Relaxed structures: P42/nmc HfO2(001) on Pnma CaSnO3(010)

5 cells of HfO2(001) on 2 of CaSnO3(010), with [2-10] along [101]; the film is strained by +0.8% and −2.2% in the plane and +0.5% along its normal. The learned potential PET-MAD placed the film on the substrate, for up to three pairs of terminations. DFT then relaxed up to 6 Å on each side of the interface, with the rest of the substrate held and the rest of the film rigid, and the same atoms of each slab alone.

The strained slab of P42/nmc HfO2(001) alone (35 Hf and 70 O atoms), relaxed in r2SCAN+rVV10:
105
Lattice="5.5101 5.6828 0 -5.5101 5.6828 0 0 0 30.72" pbc="T T F"
O -1.765 2.481 6.539
O 2.643 4.754 6.539
O -0.664 5.89 6.539
O -3.969 7.027 6.539
O 0.439 9.3 6.539
Hf 2.073 3.018 7.449
Hf -1.233 4.154 7.448
Hf -4.539 5.291 7.449
Hf 3.175 6.427 7.449
Hf -0.131 7.564 7.449
O 0.488 3.793 8.386
O -2.818 4.929 8.386
O 4.896 6.066 8.386
O 1.59 7.203 8.386
O -1.716 8.34 8.387
O 1.628 1.696 9.221
O -1.678 2.831 9.22
O 2.73 5.105 9.221
O -0.576 6.242 9.221
O 0.526 9.652 9.221
Hf 0.065 2.534 10.198
Hf -3.24 3.67 10.198
Hf 4.474 4.807 10.198
Hf 1.168 5.944 10.198
Hf -2.138 7.08 10.198
O -0.494 0.81 11.174
O 0.607 4.22 11.174
O -2.699 5.356 11.174
O 1.709 7.629 11.174
O -1.597 8.766 11.174
O 1.714 1.959 11.783
O -1.592 3.096 11.783
O 2.815 5.369 11.783
O -0.491 6.506 11.783
O 0.611 9.915 11.783
Hf 2.266 3.664 12.782
Hf -1.04 4.8 12.782
Hf -4.346 5.937 12.782
Hf 3.368 7.073 12.782
Hf 0.062 8.21 12.782
O -0.489 0.823 13.841
O 0.613 4.233 13.841
O -2.693 5.369 13.841
O 1.715 7.642 13.841
O -1.591 8.779 13.841
O 1.716 1.959 14.331
O -1.59 3.096 14.331
O 2.818 5.369 14.331
O -0.488 6.506 14.331
O 0.614 9.915 14.331
Hf 0.062 2.526 15.39
Hf -3.244 3.663 15.39
Hf 4.47 4.799 15.39
Hf 1.164 5.936 15.39
Hf -2.142 7.072 15.39
O -0.487 0.822 16.419
O 0.615 4.231 16.419
O -2.692 5.368 16.419
O 1.716 7.641 16.419
O -1.589 8.778 16.419
O 1.716 1.959 16.934
O -1.59 3.095 16.934
O 2.818 5.368 16.934
O -0.488 6.505 16.934
O 0.614 9.915 16.934
Hf 2.266 3.664 17.962
Hf -1.04 4.8 17.962
Hf -4.346 5.937 17.962
Hf 3.368 7.073 17.962
Hf 0.062 8.21 17.962
O -0.486 0.831 18.998
O 0.616 4.241 18.998
O -2.69 5.377 18.998
O 1.718 7.65 18.998
O -1.588 8.787 18.998
O 1.719 1.964 19.579
O -1.587 3.101 19.579
O 2.821 5.374 19.579
O -0.485 6.511 19.579
O 0.617 9.92 19.579
Hf 0.059 2.517 20.603
Hf -3.247 3.653 20.603
Hf 4.467 4.79 20.603
Hf 1.161 5.926 20.603
Hf -2.145 7.063 20.603
O -0.474 0.808 21.568
O 0.628 4.218 21.568
O -2.678 5.354 21.568
O 1.73 7.627 21.568
O -1.576 8.764 21.568
O 1.732 1.943 22.296
O -1.574 3.079 22.296
O 2.834 5.352 22.296
O -0.472 6.489 22.296
O 0.63 9.899 22.296
Hf 2.278 3.648 23.222
Hf -1.028 4.785 23.222
Hf -4.334 5.921 23.222
Hf 3.38 7.058 23.222
Hf 0.074 8.194 23.222
O -0.476 0.806 24.197
O 0.626 4.215 24.197
O -2.68 5.352 24.197
O 1.728 7.625 24.197
O -1.578 8.761 24.197

The interface (20 Ca, 35 Hf, 130 O and 20 Sn atoms), relaxed in r2SCAN+rVV10:
205
Lattice="5.5101 5.6828 0 -5.5101 5.6828 0 0 0 51.2" pbc="T T F"
O -1.015 3.949 6.708
O -1.742 6.789 6.709
O 3.768 6.789 6.709
O -1.015 9.632 6.708
Sn -2.663 2.871 7.119
Sn -0.091 5.712 7.12
Sn 5.419 5.712 7.12
Sn -2.663 8.554 7.119
O 1.173 1.613 7.458
O -3.928 4.454 7.459
O 1.582 4.454 7.459
O 1.173 7.296 7.458
Ca 0.101 3.129 8.991
Ca -2.856 5.971 8.991
Ca 2.654 5.971 8.991
Ca 0.101 8.812 8.991
O -2.178 2.624 9.073
O -0.577 5.465 9.074
O 4.933 5.465 9.074
O -2.178 8.307 9.073
O 1.091 1.69 10.577
O -3.847 4.531 10.578
O 1.663 4.531 10.578
O 1.09 7.373 10.577
Sn 0 5.676 11.033
Sn -2.755 8.518 11.032
Sn 2.755 8.518 11.032
Sn 0 11.359 11.033
O -1.087 3.982 11.455
O -1.668 6.824 11.455
O 3.842 6.824 11.455
O -1.087 9.665 11.455
Ca -0.077 2.535 13.001
O 2.185 3.059 13.001
Ca -2.678 5.377 13.001
Ca 2.832 5.377 13.001
O -4.94 5.9 13.001
O 0.57 5.9 13.001
Ca -0.077 8.218 13.001
O 2.185 8.742 13.001
O -1.087 3.982 14.547
O -1.668 6.824 14.547
O 3.842 6.824 14.547
O -1.087 9.665 14.547
Sn 0 0 14.973
Sn -2.755 2.841 14.973
Sn 2.755 2.841 14.973
Sn 0 5.683 14.973
O 1.087 1.7 15.398
O -3.842 4.542 15.398
O 1.668 4.542 15.398
O 1.087 7.383 15.398
O -2.185 2.624 16.944
Ca 0.077 3.147 16.944
O -0.57 5.465 16.944
O 4.94 5.465 16.944
Ca -2.832 5.989 16.944
Ca 2.678 5.989 16.944
O -2.185 8.307 16.944
Ca 0.077 8.83 16.944
O 1.087 1.7 18.49
O -3.842 4.542 18.49
O 1.668 4.542 18.49
O 1.087 7.383 18.49
Sn 0 0 18.915
Sn -2.755 2.841 18.915
Sn 2.755 2.841 18.915
Sn 0 5.683 18.915
O -1.087 3.982 19.341
O -1.668 6.824 19.341
O 3.842 6.824 19.341
O -1.087 9.665 19.341
O -4.845 5.965 20.841
O 2.144 8.735 20.847
Ca -0.017 2.596 20.865
O 2.256 3.065 20.91
Ca -2.605 5.365 20.927
Ca 2.765 5.391 20.861
O 0.453 5.839 20.916
Ca -0.112 8.173 20.904
O 3.9 6.838 22.332
O -1.076 9.71 22.402
O -1.092 3.93 22.473
Sn -5.433 5.709 22.741
O -1.759 6.782 22.73
Sn 2.67 8.431 22.779
Sn 2.804 2.961 22.936
Sn -0.049 5.628 22.981
O 0.854 7.441 23.111
O -3.798 4.531 23.151
O 1.717 4.675 23.247
O 1.203 1.808 23.267
Ca -0.372 2.731 24.655
Ca 3.06 5.845 24.701
O 5.34 5.765 24.698
Ca -2.981 6.006 24.674
O 2.919 8.123 24.716
Ca 0.367 8.979 24.802
O -0.684 5.095 25.026
O -2.084 8.997 25.052
O 0.253 7.04 26.622
O -3.19 7.165 26.691
O -0.843 2.963 26.845
O 3.647 5.5 26.848
O 1.345 9.882 26.83
Hf -0.345 5.013 27.03
Hf 3.077 3.478 27.052
O 1.378 4.278 27.546
Hf 4.135 7.091 27.927
Hf -3.62 5.772 27.997
Hf 0.805 8.292 27.996
O -1.759 5.298 28.531
O -1.014 8.892 28.588
O 0.189 0.656 28.935
O 2.515 7.741 28.88
O 0.321 6.595 29.412
O -3.106 7.435 29.439
O -0.754 2.956 29.544
O 3.413 5.4 29.495
O 1.356 9.874 29.548
Hf -1.419 6.907 30.389
Hf -0.485 10.367 30.396
Hf 0.783 2.243 30.545
Hf -2.461 3.46 30.498
Hf 1.83 5.861 30.533
O 1.329 4.062 31.349
O -1.918 5.227 31.398
O -0.861 8.606 31.396
O 0.213 0.584 31.55
O 2.486 7.469 31.539
O -0.849 2.917 32.094
O 3.531 5.172 32.07
O 0.248 6.329 32.06
O -3.078 7.469 32.062
O 1.446 9.698 32.11
Hf 3.004 3.479 33.074
Hf -0.302 4.616 33.074
Hf -3.608 5.752 33.074
Hf 4.106 6.889 33.074
Hf 0.8 8.025 33.074
O 0.249 0.639 34.132
O 1.351 4.048 34.132
O -1.955 5.185 34.132
O 2.453 7.458 34.132
O -0.853 8.595 34.132
O -0.852 2.911 34.622
O 3.556 5.185 34.622
O 0.25 6.321 34.622
O -3.056 7.458 34.622
O 1.352 9.731 34.622
Hf 0.8 2.342 35.681
Hf -2.506 3.478 35.681
Hf 1.902 5.752 35.681
Hf -1.404 6.888 35.681
Hf -0.302 10.298 35.681
O 0.25 0.637 36.71
O 1.352 4.047 36.71
O -1.954 5.183 36.71
O 2.454 7.457 36.71
O -0.852 8.593 36.71
O -0.853 2.911 37.226
O 3.555 5.184 37.226
O 0.249 6.32 37.226
O -3.057 7.457 37.226
O 1.351 9.73 37.226
Hf 3.004 3.479 38.254
Hf -0.302 4.616 38.254
Hf -3.608 5.752 38.254
Hf 4.106 6.889 38.254
Hf 0.8 8.025 38.254
O 0.252 0.647 39.289
O 1.354 4.056 39.289
O -1.952 5.193 39.289
O 2.456 7.466 39.289
O -0.85 8.602 39.289
O -0.849 2.917 39.87
O 3.559 5.19 39.87
O 0.253 6.326 39.87
O -3.053 7.463 39.87
O 1.355 9.736 39.87
Hf 0.796 2.332 40.895
Hf -2.51 3.469 40.895
Hf 1.899 5.742 40.895
Hf -1.408 6.878 40.895
Hf -0.306 10.288 40.895
O 0.263 0.624 41.86
O 1.365 4.033 41.86
O -1.94 5.17 41.86
O 2.467 7.443 41.86
O -0.839 8.579 41.86
O -0.836 2.895 42.587
O 3.572 5.168 42.587
O 0.266 6.304 42.587
O -3.04 7.441 42.587
O 1.368 9.714 42.587
Hf 3.016 3.464 43.513
Hf -0.29 4.601 43.513
Hf -3.596 5.737 43.513
Hf 4.118 6.874 43.513
Hf 0.812 8.01 43.513
O 0.262 0.621 44.488
O 1.364 4.031 44.488
O -1.942 5.167 44.488
O 2.466 7.441 44.488
O -0.84 8.577 44.488
